Relaxed surfaces of HgNiF6 (R-3)

Miller indices refer to the conventional cell with roughly a = 4.9 Å, c = 13.9 Å. A slab's termination, or an adsorbate's site, needn't be the most stable one. Unless it was free, the lattice is the bulk crystal's, which may come from another functional.

A (01-12) slab (18 F, 3 Hg and 3 Ni atoms), relaxed in r2SCAN+rVV10:
24
Lattice="4.9278 0 0 0 5.4271 0 0 0 24.4573" pbc="T T F"
F 0.651 0.052 6.992
F 4.224 1.952 7.904
F 3.377 4.996 8.052
Ni 4.879 0.409 8.524
Hg 2.559 3.129 8.914
F 1.449 1.223 9.037
F 0.579 4.291 9.155
F 4.125 0.844 10.147
F 3.698 3.602 10.966
F 1.406 2.671 11.211
F 1.811 5.156 11.511
Hg 0 0.953 12.229
Ni 2.464 3.666 12.229
F 3.117 2.177 12.946
F 3.521 4.661 13.246
F 1.23 3.731 13.491
F 0.803 1.062 14.311
F 4.348 3.041 15.303
F 3.479 0.682 15.42
Hg 2.369 4.203 15.543
Ni 0.049 1.497 15.933
F 1.55 2.337 16.406
F 0.704 5.381 16.553
F 4.277 1.853 17.465

A (01-15) slab (60 F, 10 Hg and 10 Ni atoms), relaxed in r2SCAN+rVV10:
80
Lattice="8.8329 0 0 -2.7492 9.4644 0 0 0 25.7661" pbc="T T F"
F 4.759 7.877 6.809
F 4.028 5.042 7.345
F 5.424 2.194 7.621
Hg 3.28 7.107 7.808
F -1.437 6.451 7.937
Hg 5.898 4.535 8.063
F 2.638 9.174 8.24
F 7.773 3.523 8.289
F 0.593 1.655 8.52
F 1.676 6.18 8.585
F 3.462 1.233 8.752
F -2.288 8.685 8.841
Ni 5.185 1.279 9.085
F 7.006 1.226 9.348
F 5.467 6.461 9.465
Ni -1.75 7.172 9.504
Ni -0.486 2.476 9.616
F -0.113 7.882 9.6
F 0.815 3.604 9.899
F 4.898 3.039 9.958
F -1.138 5.687 10.282
Hg 2.074 0.518 10.379
F 3.296 7.646 10.351
F 3.273 4.868 10.632
F 4.799 0.391 10.703
Hg 1.147 5.719 10.734
F 7.307 3.245 10.835
F 0.106 1.46 10.934
F -2.067 7.904 11.131
F 2.828 2.481 11.336
Ni 4.158 3.633 11.547
F 5.484 4.808 11.802
F 1.293 7.704 11.824
Ni 2.845 8.561 11.774
F 4.366 9.438 11.798
F 5.076 2.396 12.406
F 0.574 4.267 12.509
F 2.241 0.027 12.712
F 3.565 7.31 12.779
Hg 7.254 2.107 12.883
Hg 5.88 6.839 12.883
F -0.638 6.369 12.987
F 3.435 4.188 13.054
F 2.353 9.412 13.257
F 0.6 1.818 13.36
F 1.633 5.975 13.942
F 7.394 4.241 13.968
Ni 0.082 5.118 13.992
F -2.557 8.871 13.964
Ni 1.519 0.581 14.219
F 2.848 1.734 14.431
F 4.994 5.775 14.635
F 5.57 2.755 14.832
F 7.202 0.97 14.931
Hg 1.78 7.959 15.032
F 0.878 3.823 15.063
F -0.346 8.811 15.134
Hg 3.602 3.696 15.387
F -0.369 6.033 15.415
F 4.065 7.992 15.484
F 0.778 1.175 15.808
F 4.861 0.611 15.867
Ni 6.162 1.739 16.15
F 3.039 5.797 16.166
Ni 4.676 6.507 16.262
F 6.293 7.218 16.301
F 7.503 2.988 16.418
Ni 0.491 2.935 16.682
F 5.215 4.994 16.925
F 2.214 2.981 17.014
F 5.083 2.56 17.246
F 1.251 7.499 17.181
F 6.736 0.692 17.477
F 0.289 4.505 17.526
Hg 5.861 9.144 17.703
F 4.364 7.227 17.829
Hg -0.353 6.572 17.958
F 0.252 2.02 18.145
F -1.101 8.637 18.421
F 7.001 5.802 18.957

A (0001) slab (36 F, 6 Hg and 6 Ni atoms), relaxed in r2SCAN+rVV10:
48
Lattice="4.9278 0 0 0 8.5352 0 0 0 28.0048" pbc="T T F"
F 2.785 0.347 8.133
F 4.15 6.272 8.056
F 3.19 2.776 8.35
F 0.881 1.843 8.388
Hg 0.054 8.371 8.353
F 0.733 4.321 8.576
F 1.485 6.657 8.953
Ni 2.377 1.625 9.335
Ni 0.117 5.639 9.474
F 3.738 4.652 10.123
F 1.534 0.365 10.341
F 3.871 1.318 10.251
F 4.364 7.088 10.401
F 1.902 2.805 10.547
F 1.058 5.217 10.9
Hg 4.726 3.048 11.607
Hg 2.408 7.082 11.575
F 3.231 5.279 12.755
F 0.661 1.247 12.911
F 0.636 7.252 12.944
F 3.434 0.006 13.029
F 3.001 2.835 13.101
F 0.934 4.272 13.13
Ni 0 0 14.002
Ni 2.464 4.268 14.002
F 3.994 4.263 14.875
F 1.927 5.701 14.904
F 1.494 8.529 14.976
F 4.292 1.284 15.061
F 4.267 7.288 15.094
F 1.696 3.256 15.25
Hg 2.52 1.453 16.429
Hg 0.201 5.488 16.398
F 3.87 3.319 17.105
F 3.026 5.73 17.458
F 0.563 1.447 17.604
F 3.394 8.17 17.664
F 1.057 7.218 17.754
F 1.19 3.883 17.882
Ni 4.811 2.897 18.531
Ni 2.551 6.91 18.67
F 3.443 1.878 19.052
F 4.195 4.214 19.429
F 4.047 6.692 19.617
Hg 4.874 0.164 19.652
F 1.737 5.759 19.655
F 0.777 2.263 19.949
F 2.142 8.188 19.872

A (11-20) slab (30 F, 5 Hg and 5 Ni atoms), relaxed in r2SCAN+rVV10:
40
Lattice="5.4271 0 0 0.9527 7.2683 0 0 0 26.0481" pbc="T T F"
F 3.197 6.352 6.745
F 3.245 1.316 7.044
F 1.665 3.907 7.109
Hg 3.354 3.586 8.069
Ni 3.794 7.24 8.077
F 1.331 0.567 8.669
F 5.158 3.087 9.066
F 3.696 5.794 9.058
F 3.776 0.778 9.395
F 0.86 5.249 9.762
F 2.047 3.059 10.085
Ni 0.493 3.709 10.58
Hg 0.047 0.046 10.667
F 4.339 4.315 11.144
F 5.571 2.17 11.4
F 2.961 6.596 11.542
F 1.242 4.336 12.057
F 3.051 1.507 12.156
F 5.263 6.651 12.568
Ni 2.714 0 13.024
Hg 3.19 3.634 13.024
F 1.117 0.618 13.48
F 3.329 5.762 13.893
F 5.138 2.932 13.991
F 3.419 0.672 14.506
F 0.809 5.099 14.648
F 2.041 2.953 14.904
Hg 6.333 7.223 15.381
Ni 5.887 3.559 15.468
F 4.333 4.21 15.964
F 5.52 2.019 16.286
F 2.603 6.491 16.654
F 2.684 1.474 16.99
F 1.222 4.182 16.982
F 5.049 6.702 17.38
Ni 2.586 0.029 17.971
Hg 3.026 3.683 17.979
F 4.715 3.361 18.939
F 3.135 5.953 19.004
F 3.183 0.917 19.304

A (10-17) slab (72 F, 12 Hg and 12 Ni atoms), relaxed in r2SCAN+rVV10 with the first 34 atoms held:
96
Lattice="9.8556 0 0 -2.4639 10.9779 0 0 0 24.9197" pbc="T T F"
Ni 0 10.66 10.663
Ni 4.928 10.66 10.663
F -0.567 2.778 10.967
F 4.36 2.778 10.967
F 0.87 9.178 11.108
F 5.798 9.178 11.108
F -1.438 10.069 11.522
F 3.49 10.069 11.522
F 1.438 4.145 11.601
F 6.365 4.145 11.601
Hg 0 7.107 11.562
Hg 4.928 7.107 11.562
F -0.87 5.036 12.015
F 4.058 5.036 12.015
F 3.031 0.458 12.156
F 7.959 0.458 12.156
Ni 0 3.553 12.46
Ni 4.928 3.553 12.46
F 1.896 6.648 12.763
F 6.824 6.648 12.763
F 0.87 2.071 12.905
F 5.798 2.071 12.905
F 3.49 2.962 13.318
F 8.418 2.962 13.318
Hg 0 0 13.358
Hg 4.928 0 13.358
F -1.026 8.016 13.398
F 3.901 8.016 13.398
F 1.594 8.907 13.812
F 6.522 8.907 13.812
F 0.567 4.329 13.953
F 5.495 4.329 13.953
Ni 2.464 7.424 14.256
Ni 7.392 7.424 14.256
F 5.336 0.462 7.028
F 7.011 5.42 7.623
F 0.381 0.539 7.689
F 2.051 5.647 7.732
F -1.285 7.444 7.695
F 3.641 7.603 7.708
F 5.342 3.811 7.799
F 4.34 2.81 7.906
Hg 2.275 9.81 7.93
Hg 7.229 9.578 8.116
F 8.42 2.352 8.397
F 6.249 7.752 8.404
F 1.379 8.009 8.551
F 0.941 3.151 8.651
Ni 7.553 6.57 8.826
Ni 2.649 6.792 8.895
F -0.517 9.901 9.143
F 4.524 9.966 9.092
Ni 0.023 1.741 9.266
F -1.074 5.415 9.304
F 3.92 5.625 9.322
Hg 7.209 3.517 9.731
F 3.875 0.281 9.803
Hg 2.703 3.736 9.788
F 8.999 0.265 9.895
F 6.423 5.821 9.975
F 1.565 6.04 10.1
F 8.094 7.678 10.138
F 6.602 1.217 10.216
F 1.563 1.267 10.182
F 3.278 7.859 10.2
F 3.364 5.84 14.738
F 8.181 5.89 14.704
F -0.814 10.225 14.72
F 3.362 1.067 14.82
F 4.225 10.407 14.782
F 8.36 1.285 14.945
F 5.785 6.842 15.024
Hg 2.225 3.371 15.132
F 1.053 6.826 15.117
Hg 7.574 3.59 15.189
F 1.008 1.482 15.598
F 6.001 1.692 15.616
Ni 4.905 5.366 15.653
F 7.795 8.119 15.827
F 2.981 8.183 15.777
Ni 2.278 0.315 16.024
Ni 7.23 0.537 16.093
F 3.987 3.956 16.269
F 1.085 10.076 16.369
F 6.363 4.755 16.523
F 6.071 10.333 16.515
Hg 5.09 8.507 16.804
F 0.588 4.297 17.014
Hg 0.189 8.275 16.989
F -0.414 3.296 17.121
F 2.877 1.46 17.188
F 4.546 6.568 17.231
F -1.177 10.482 17.212
F 3.749 10.641 17.225
F 7.773 1.687 17.297
F -0.408 6.645 17.892

A (10-17) slab (108 F, 18 Hg and 18 Ni atoms), relaxed in r2SCAN+rVV10 with the first 54 atoms held:
144
Lattice="9.8556 0 0 -2.4639 10.9779 0 0 0 30.3095" pbc="T T F"
F 3.031 0.458 12.156
F 7.959 0.458 12.156
Ni 0 3.553 12.46
Ni 4.928 3.553 12.46
F 1.896 6.648 12.763
F 6.824 6.648 12.763
F 0.87 2.071 12.905
F 5.798 2.071 12.905
F 3.49 2.962 13.318
F 8.418 2.962 13.318
Hg 0 0 13.358
Hg 4.928 0 13.358
F -1.026 8.016 13.398
F 3.901 8.016 13.398
F 1.594 8.907 13.812
F 6.522 8.907 13.812
F 0.567 4.329 13.953
F 5.495 4.329 13.953
Ni 2.464 7.424 14.256
Ni 7.392 7.424 14.256
F -0.567 10.519 14.56
F 4.36 10.519 14.56
F 3.334 5.942 14.701
F 8.262 5.942 14.701
F 1.026 6.833 15.115
F 5.954 6.833 15.115
F 3.901 0.909 15.195
F 8.829 0.909 15.195
Hg 2.464 3.871 15.155
Hg 7.392 3.871 15.155
F 1.594 1.8 15.608
F 6.522 1.8 15.608
F 3.031 8.2 15.749
F 7.959 8.2 15.749
Ni 2.464 0.317 16.053
Ni 7.392 0.317 16.053
F -0.567 3.413 16.357
F 4.36 3.413 16.357
F 0.87 9.813 16.498
F 5.798 9.813 16.498
F -1.438 10.704 16.912
F 3.49 10.704 16.912
F 1.438 4.78 16.991
F 6.365 4.78 16.991
Hg 0 7.742 16.951
Hg 4.928 7.742 16.951
F -0.87 5.671 17.405
F 4.058 5.671 17.405
F 3.031 1.093 17.546
F 7.959 1.093 17.546
Ni 0 4.188 17.85
Ni 4.928 4.188 17.85
F 1.896 7.283 18.153
F 6.824 7.283 18.153
F 5.229 0.458 6.913
F 0.386 0.58 7.689
F -1.301 7.506 7.678
F 3.682 7.64 7.654
F 5.303 3.736 7.827
F 7.138 5.344 7.811
F 2.19 5.595 7.836
Hg 2.246 9.824 7.894
F 4.295 2.759 7.955
Hg 7.211 9.613 8.209
F 8.487 2.444 8.354
F 6.247 7.725 8.432
F 1.034 3.185 8.544
F 1.427 7.986 8.541
Ni 7.624 6.649 8.89
Ni 2.765 6.85 8.909
F 4.564 10.198 8.98
F -0.452 9.96 9.073
Ni 0.095 1.806 9.197
F -0.889 5.644 9.409
F 4.085 5.755 9.368
Hg 7.293 3.635 9.729
F 3.95 0.287 9.8
Hg 2.7 3.871 9.791
F 9.056 0.372 9.894
F 1.647 1.318 10.105
F 6.596 5.888 10.132
F -1.757 7.865 10.109
F 3.374 8.01 10.127
F 6.682 1.409 10.213
F 1.753 6.108 10.187
Ni 0.043 10.695 10.621
Ni 4.956 10.811 10.597
F -0.483 2.802 10.816
F 4.376 2.857 10.899
F 5.78 9.245 10.96
F 0.858 9.157 11.094
F -1.451 10.148 11.448
F 3.457 10.248 11.389
Hg -0.004 7.091 11.506
Hg 4.971 7.175 11.523
F 1.475 4.127 11.671
F 6.426 4.092 11.69
F -0.867 5.048 11.998
F 4.101 5.068 11.992
F 0.867 2.693 18.312
F 5.754 2.674 18.318
F 8.38 3.615 18.639
F 3.429 3.65 18.619
Hg 4.885 0.567 18.787
Hg 0.004 0.65 18.804
F 3.935 8.472 18.92
F -1.012 8.572 18.861
F 6.534 9.563 19.215
F 1.612 9.475 19.349
F 5.48 4.884 19.411
F 0.483 4.94 19.493
Ni 2.436 7.909 19.713
Ni 7.349 8.025 19.689
F 8.102 1.634 20.122
F 3.174 6.333 20.097
F 3.26 1.854 20.177
F 8.209 6.424 20.205
F 4.018 10.71 20.183
F -0.707 10.855 20.201
F 0.799 7.37 20.416
Hg 7.156 3.871 20.518
F 5.905 7.455 20.51
Hg 2.562 4.107 20.581
F 5.77 1.987 20.941
F 0.889 2.098 20.9
Ni -0.095 5.936 21.112
F 7.844 8.76 21.236
F 2.827 8.522 21.329
Ni 7.091 0.892 21.4
Ni 2.231 1.093 21.419
F 8.822 4.557 21.765
F 5.964 10.734 21.769
F 3.608 0.017 21.877
F 1.368 5.298 21.956
Hg 0.18 9.107 22.101
F 5.56 4.983 22.355
Hg 5.146 8.896 22.415
F 7.666 2.147 22.474
F 2.718 2.398 22.499
F 4.552 4.006 22.482
F 1.301 0.236 22.631
F -0.386 7.162 22.62
F 6.174 0.102 22.655
F 4.627 7.284 23.396
